Relaxed surfaces of SiCa2 (P63/mmc)

Miller indices refer to the conventional cell with roughly a = 4.8 Å, c = 9.4 Å. A slab's termination, or an adsorbate's site, needn't be the most stable one. Unless it was free, the lattice is the bulk crystal's, which may come from another functional.

A (10-13) slab (20 Ca and 10 Si atoms), relaxed in r2SCAN+rVV10 with the first 18 atoms held:
30
Lattice="4.8455 0 0 2.4228 15.5784 0 0 0 30.1184" pbc="T T F"
Ca 4.846 12.126 12.309
Si 4.846 1.793 12.381
Ca 2.423 7.038 12.454
Ca 2.423 3.772 12.721
Si 4.846 9.017 12.793
Ca 2.423 14.262 12.866
Ca 2.423 8.735 14.781
Ca 4.846 3.647 14.925
Si 4.846 13.98 14.853
Ca 4.846 0.381 15.193
Si 2.423 5.626 15.265
Ca 4.846 10.871 15.337
Ca 4.846 5.344 17.253
Si 2.423 10.589 17.325
Ca 2.423 0.256 17.397
Si 4.846 2.235 17.737
Ca 4.846 12.568 17.665
Ca 2.423 7.48 17.809
Ca 2.423 12.3 7.693
Ca 2.423 15.569 9.709
Ca 4.846 10.19 9.84
Si 4.846 13.61 9.805
Si 2.423 12.626 10.469
Ca 2.423 0.476 12.498
Ca 2.423 3.552 17.62
Si 4.846 6.981 19.649
Si 2.423 5.996 20.314
Ca 2.423 9.416 20.279
Ca 4.846 4.037 20.41
Ca 4.846 7.306 22.426
